Relaxed point defects in ScVO4 (I41/a)

Each is one defect in a periodic cell, named by the atoms that it adds and removes. Nearby atoms may have rearranged, and its site needn't be the most stable one. Unless it was free, the lattice is the bulk crystal's, which may come from another functional.

Sr in place of one Sc atom (O64Sc15SrV16, charge +1), loosely relaxed in r2SCAN:
96
Lattice="-9.7023 0 0 0 -9.7023 0 -4.8512 -4.8512 10.6206" pbc="T T T"
O -8.375 -0.573 0.176
O -1.284 -6.746 0.261
O -5.918 -1.997 0.431
O -6.108 -6.844 0.458
O -3.76 -5.295 0.483
O -1.04 -1.9 0.507
O -3.732 -0.411 0.492
O -8.562 -5.369 0.617
Sr -9.768 -8.637 1.245
Sc -4.87 -8.479 1.311
V -2.414 -6.034 1.311
Sc -9.678 -3.569 1.341
Sc -4.791 -3.605 1.272
V -7.21 -1.182 1.253
V -2.45 -1.242 1.317
V -7.21 -5.981 1.438
O -6.612 -9.496 2.126
O -1.582 -4.776 2.154
O -6.44 -4.642 2.155
O -3.192 -2.537 2.186
O -8.037 -2.382 2.174
O -2.97 -7.356 2.303
O -1.842 -9.798 2.419
O -8.211 -7.18 2.544
O -9.612 -6.899 2.877
O -5.737 -7.201 2.986
O -4.053 -4.817 3.089
O -5.601 -2.358 3.058
O -4.243 -9.555 3.17
O -8.776 -4.556 3.201
O -10.47 -2.497 3.153
O -8.927 -9.704 3.286
Sc -2.446 -3.634 3.92
V -4.882 -6.039 3.981
Sc -7.161 -3.471 3.957
V -9.724 -10.963 4.106
V -4.862 -10.886 4.067
Sc -2.56 -8.603 4.096
Sc -7.303 -8.545 4.091
V -9.425 -5.685 4.306
O -11.03 -5.355 4.744
O -3.525 -11.7 4.814
O -6.166 -5.245 4.81
O -6.198 -10.148 4.916
O -3.676 -6.915 4.883
O -8.431 -11.778 4.951
O -10.992 -10.154 4.988
O -8.395 -6.906 5.044
O -11.002 -7.71 5.693
O -6.111 -7.702 5.739
O -8.597 -4.552 5.722
O -3.594 -4.453 5.68
O -10.956 -2.911 5.746
O -6.065 -2.842 5.706
O -3.657 -9.365 5.764
O -8.449 -9.321 5.838
V -9.741 -8.484 6.632
V -4.894 -8.511 6.647
Sc -12.184 -6.111 6.612
V -4.836 -3.683 6.607
Sc -12.13 -10.949 6.67
Sc -7.287 -10.946 6.666
Sc -7.299 -6.104 6.687
V -9.762 -3.637 6.726
O -5.658 -4.96 7.436
O -4.058 -12.094 7.457
O -5.683 -9.752 7.545
O -4.045 -7.298 7.535
O -10.58 -4.953 7.486
O -8.883 -12.1 7.566
O -10.526 -9.711 7.563
O -8.944 -7.274 7.58
O -11.264 -12.134 8.318
O -6.469 -12.108 8.327
O -12.978 -4.909 8.282
O -8.183 -4.884 8.321
O -12.926 -9.859 8.419
O -11.367 -7.201 8.394
O -6.485 -7.219 8.369
O -8.069 -9.817 8.472
V -12.123 -13.388 9.189
V -7.37 -13.318 9.2
Sc -4.874 -10.94 9.248
V -12.112 -8.537 9.226
Sc -4.849 -6.113 9.219
Sc -9.712 -10.91 9.309
V -7.264 -8.504 9.264
Sc -9.725 -6.082 9.289
O -6.163 -14.226 9.974
O -13.334 -12.524 10.012
O -10.844 -14.113 10.121
O -8.596 -12.555 10.185
O -10.867 -9.281 10.162
O -5.974 -9.188 10.154
O -13.372 -7.853 10.155
O -8.456 -7.669 10.199

Sr in place of one Sc atom (O128Sc31SrV32, charge -1), relaxed in r2SCAN:
192
Lattice="9.7023 9.7023 0 -9.7023 9.7023 0 0 9.7023 10.6206" pbc="T T T"
O -1.318 2.991 0.287
O -8.384 9.138 0.287
O -3.743 4.432 0.445
O -5.96 7.698 0.446
O 3.689 7.686 0.447
O -3.686 9.29 0.441
O 1.145 9.276 0.448
O 3.684 12.54 0.44
O -1.146 12.554 0.445
O -3.69 14.145 0.448
O 1.106 4.409 0.479
O -1.152 7.722 0.461
O 5.975 9.272 0.473
O -5.973 12.56 0.472
O 1.15 14.107 0.462
O -1.104 17.423 0.478
Sr 0.002 1.215 1.329
V 2.455 3.685 1.324
Sc -4.852 6.065 1.32
Sc -0.006 6.063 1.338
V -7.233 8.464 1.336
V -2.43 8.495 1.333
V 2.419 8.486 1.321
Sc -4.854 10.922 1.319
Sc 0 10.915 1.328
Sc 4.854 10.909 1.32
V -2.42 13.344 1.32
V 2.429 13.333 1.333
V 7.233 13.369 1.334
Sc -4.85 15.768 1.337
Sc 0.006 15.767 1.336
V -2.45 18.151 1.324
O -1.643 4.943 2.186
O -3.228 7.226 2.208
O 1.626 7.232 2.216
O -6.507 9.812 2.179
O -1.64 9.769 2.207
O 3.193 9.764 2.193
O 6.51 12.021 2.179
O -3.193 12.066 2.193
O 1.64 12.06 2.209
O -1.626 14.599 2.213
O 3.229 14.604 2.206
O -6.482 14.662 2.212
O -3.216 16.876 2.211
O 1.644 16.888 2.185
O -7.924 12.236 2.371
O -1.775 19.302 2.372
O 0.766 4.952 3.15
O -0.804 7.237 3.105
O 4.06 7.239 3.108
O -4.062 9.749 3.091
O 0.784 9.759 3.098
O -0.781 12.075 3.098
O 4.065 12.085 3.092
O -4.057 14.595 3.106
O 0.807 14.596 3.103
O 5.659 14.597 3.09
O 4.044 16.941 3.091
O 5.556 9.784 3.154
O -5.555 12.049 3.153
O 8.85 12.179 3.239
O -0.764 16.881 3.15
O 0.856 19.357 3.236
Sc -2.424 6.07 3.98
Sc 2.426 6.068 3.986
V -4.852 8.493 3.98
V -0.005 8.497 3.985
Sc -2.424 10.923 3.971
Sc 2.427 10.909 3.972
V -4.831 13.343 4.018
V 0.009 13.337 3.984
V 4.855 13.343 3.979
Sc -2.424 15.764 3.985
Sc 2.427 15.763 3.979
V -4.87 18.193 4.021
Sc -2.449 20.613 4.028
Sc 2.45 20.625 4.027
V -0.015 18.149 4.069
V 0.018 23.09 4.071
O -1.285 9.285 4.846
O 1.287 12.547 4.844
O 1.255 7.689 4.866
O 3.539 9.271 4.883
O -3.537 12.561 4.879
O 6.125 12.557 4.859
O -6.129 14.125 4.87
O -1.253 14.142 4.866
O 3.59 14.139 4.859
O 8.44 14.192 4.935
O 1.265 17.343 4.932
O -3.572 17.408 4.87
O 6.113 17.396 4.858
O -1.262 19.003 4.94
O 3.579 18.978 4.86
O 1.263 22.231 4.94
O -3.599 10.12 5.732
O 1.251 10.124 5.724
O -1.252 11.706 5.725
O 3.599 11.71 5.734
O -1.281 6.881 5.764
O -6.094 11.703 5.771
O -8.438 14.962 5.757
O -3.588 14.975 5.752
O 1.281 14.95 5.762
O 6.112 14.976 5.752
O -6.115 16.556 5.754
O -1.265 16.57 5.759
O 3.589 16.556 5.754
O -3.61 19.83 5.772
O 1.286 19.813 5.805
O -1.288 21.42 5.806
Sc -2.438 8.492 6.627
Sc 2.414 8.488 6.627
V -0.001 10.913 6.622
Sc -2.414 13.34 6.625
Sc 2.438 13.338 6.627
Sc 7.277 13.354 6.65
V -4.852 15.764 6.637
V 0.017 15.775 6.618
V 4.85 15.765 6.637
V 9.684 15.754 6.618
Sc 2.424 18.178 6.65
Sc 2.426 23.03 6.65
V 4.839 10.932 6.658
Sc -2.428 18.202 6.651
V -0.001 20.615 6.652
V 4.862 20.599 6.655
O -0.803 9.627 7.471
O -4.047 12.179 7.516
O 0.802 12.2 7.47
O -5.641 14.502 7.523
O -0.787 14.522 7.505
O 4.061 14.503 7.522
O -8.916 17.007 7.505
O -4.063 17.028 7.522
O 0.793 17.017 7.542
O 5.64 17.027 7.521
O 4.036 19.336 7.513
O -5.656 19.352 7.519
O -4.037 21.898 7.513
O -0.795 24.216 7.543
O -0.791 19.365 7.552
O 0.789 21.866 7.551
O 1.613 9.65 8.337
O -1.615 12.178 8.339
O 3.273 12.178 8.344
O 6.429 19.353 8.344
O -3.209 14.488 8.408
O 1.643 14.494 8.419
O 6.479 14.505 8.418
O -6.494 17.043 8.406
O 3.223 17.028 8.417
O 8.06 17.04 8.417
O -1.647 17.078 8.396
O 1.633 19.332 8.432
O -3.227 19.364 8.411
O -1.634 21.904 8.43
O 3.227 21.871 8.409
O 1.645 24.153 8.394
V -2.468 10.931 9.208
V 2.466 10.898 9.207
Sc 0.006 8.463 9.251
Sc -4.852 13.34 9.29
Sc -0.005 13.368 9.252
V -7.277 15.743 9.257
V -2.427 15.787 9.26
V 2.426 15.766 9.299
Sc -4.85 18.193 9.291
Sc -0.006 18.192 9.304
Sc 4.848 18.193 9.295
V -2.42 20.625 9.294
V 2.421 20.612 9.293
Sc -4.848 23.043 9.296
Sc 0.005 23.042 9.303
V -2.425 25.472 9.298
O 1.259 11.771 10.039
O 8.442 19.762 10.041
O -1.132 15.063 10.124
O -5.967 19.854 10.126
O 5.966 21.383 10.127
O 1.133 26.171 10.123
O 3.68 14.959 10.186
O -3.68 16.561 10.171
O 1.168 16.555 10.186
O 6.023 16.575 10.186
O -1.158 19.835 10.177
O 3.682 19.812 10.172
O -3.681 21.424 10.173
O 1.159 21.401 10.178
O -1.168 24.681 10.184
O 3.679 24.675 10.168

Sr in place of one Sc atom (O128Sc31SrV32, atomic moments summing to 0.9 μB), relaxed in r2SCAN:
192
Lattice="9.7023 9.7023 0 -9.7023 9.7023 0 0 9.7023 10.6206" pbc="T T T"
O -1.313 2.994 0.285
O -8.391 9.136 0.285
O -3.741 4.434 0.441
O -5.965 7.694 0.44
O 3.685 7.69 0.444
O -3.687 9.289 0.439
O 1.147 9.274 0.444
O 3.684 12.54 0.438
O -1.151 12.553 0.443
O -3.688 14.14 0.446
O 1.11 4.405 0.479
O -1.154 7.717 0.451
O 5.976 9.27 0.465
O -5.977 12.562 0.465
O 1.15 14.11 0.453
O -1.11 17.425 0.477
Sr 0 1.215 1.331
V 2.456 3.683 1.327
Sc -4.853 6.064 1.32
Sc -0.006 6.061 1.34
V -7.236 8.46 1.333
V -2.431 8.494 1.329
V 2.419 8.486 1.324
Sc -4.857 10.92 1.319
Sc -0.001 10.914 1.329
Sc 4.855 10.91 1.318
V -2.422 13.342 1.324
V 2.428 13.333 1.329
V 7.234 13.371 1.332
Sc -4.851 15.768 1.337
Sc 0.003 15.768 1.338
V -2.453 18.152 1.326
O -1.645 4.939 2.193
O -3.225 7.228 2.209
O 1.627 7.231 2.217
O -6.513 9.806 2.179
O -1.642 9.764 2.209
O 3.195 9.763 2.199
O 6.513 12.025 2.179
O -3.197 12.067 2.201
O 1.641 12.064 2.211
O -1.629 14.599 2.215
O 3.223 14.601 2.208
O -6.481 14.659 2.217
O -3.219 16.878 2.216
O 1.644 16.891 2.193
O -7.924 12.23 2.372
O -1.777 19.307 2.372
O 0.765 4.948 3.145
O -0.802 7.236 3.101
O 4.055 7.237 3.102
O -4.068 9.749 3.087
O 0.784 9.758 3.092
O 5.56 9.783 3.142
O -5.561 12.05 3.141
O -0.784 12.074 3.091
O 4.069 12.084 3.087
O -4.055 14.597 3.102
O 0.802 14.596 3.1
O 5.654 14.596 3.087
O -0.765 16.883 3.145
O 4.047 16.94 3.088
O 8.853 12.174 3.241
O 0.851 19.361 3.238
Sc -2.425 6.068 3.986
Sc 2.424 6.068 3.99
V -4.852 8.492 3.981
V -0.005 8.497 3.983
Sc -2.426 10.92 3.976
Sc 2.428 10.911 3.976
V -4.832 13.344 4.012
V 0.005 13.337 3.983
V 4.853 13.343 3.981
Sc -2.425 15.764 3.99
Sc 2.426 15.764 3.985
V -4.87 18.192 4.013
Sc -2.447 20.613 4.03
Sc 2.445 20.622 4.03
V -0.014 18.15 4.071
V 0.015 23.088 4.073
O -1.282 9.283 4.848
O 1.282 12.547 4.846
O 1.256 7.693 4.865
O 3.547 9.273 4.881
O -3.548 12.558 4.879
O 6.122 12.558 4.861
O -6.126 14.125 4.87
O -1.256 14.138 4.866
O 3.587 14.136 4.859
O 8.434 14.186 4.934
O 1.268 17.347 4.932
O -3.577 17.408 4.869
O 6.114 17.397 4.859
O -1.266 18.997 4.939
O 3.58 18.976 4.863
O 1.265 22.236 4.939
O -3.598 10.12 5.731
O 1.253 10.124 5.722
O -1.256 11.705 5.722
O 3.596 11.709 5.733
O -1.278 6.876 5.762
O -6.1 11.701 5.77
O -8.441 14.964 5.758
O -3.588 14.977 5.753
O 1.276 14.954 5.76
O 6.111 14.977 5.751
O -6.118 16.554 5.755
O -1.265 16.567 5.759
O 3.588 16.554 5.753
O -3.605 19.831 5.77
O 1.28 19.816 5.806
O -1.284 21.418 5.807
Sc 2.413 8.488 6.627
V -0.002 10.913 6.617
Sc -2.416 13.34 6.626
Sc 2.437 13.34 6.626
V -4.854 15.764 6.638
V 0.014 15.774 6.624
V 4.849 15.764 6.638
V 9.684 15.755 6.625
Sc 7.262 18.192 6.627
V 4.839 10.93 6.654
Sc 7.274 13.353 6.652
Sc -2.429 18.201 6.652
Sc 2.424 18.178 6.651
V -0.002 20.616 6.66
V 4.859 20.599 6.652
Sc 2.425 23.031 6.651
O -0.802 9.631 7.471
O -4.051 12.177 7.518
O 0.8 12.196 7.471
O -5.641 14.5 7.524
O -0.787 14.518 7.508
O 4.062 14.503 7.524
O -8.918 17.011 7.508
O -4.065 17.029 7.524
O 0.793 17.02 7.545
O 5.637 17.026 7.523
O 4.038 19.34 7.516
O -5.654 19.352 7.519
O -4.041 21.893 7.517
O -0.796 24.212 7.545
O -0.793 19.362 7.556
O 0.79 21.87 7.556
O 1.617 9.648 8.338
O -1.621 12.179 8.338
O 3.269 12.182 8.344
O 6.431 19.348 8.344
O -3.21 14.493 8.41
O 1.643 14.496 8.416
O 6.48 14.503 8.418
O -6.495 17.038 8.409
O 3.22 17.029 8.417
O 8.058 17.036 8.414
O -1.645 17.067 8.398
O 1.632 19.337 8.432
O -3.224 19.361 8.414
O -1.635 21.897 8.43
O 3.222 21.873 8.412
O 1.641 24.164 8.396
Sc 0.003 8.466 9.246
V -2.468 10.927 9.205
V 2.464 10.9 9.204
Sc -0.004 13.363 9.246
Sc -4.852 13.338 9.286
Sc 4.853 13.34 9.29
V -7.276 15.744 9.265
V -2.43 15.786 9.268
V 2.426 15.766 9.298
V 7.276 15.767 9.297
Sc -4.851 18.193 9.286
Sc -0.005 18.19 9.299
Sc 4.848 18.192 9.29
V -2.421 20.622 9.296
V 2.42 20.614 9.296
Sc 0.003 23.044 9.299
O 1.255 11.766 10.039
O 8.445 19.766 10.04
O -1.135 15.058 10.138
O -5.97 19.854 10.13
O 5.969 21.382 10.132
O 1.134 26.175 10.137
O 3.68 14.963 10.189
O -3.683 16.564 10.176
O 1.165 16.55 10.19
O 6.022 16.569 10.189
O -1.158 19.832 10.185
O 3.681 19.816 10.175
O -3.682 21.419 10.177
O 1.157 21.401 10.186
O -1.166 24.685 10.188
O 3.682 24.671 10.173
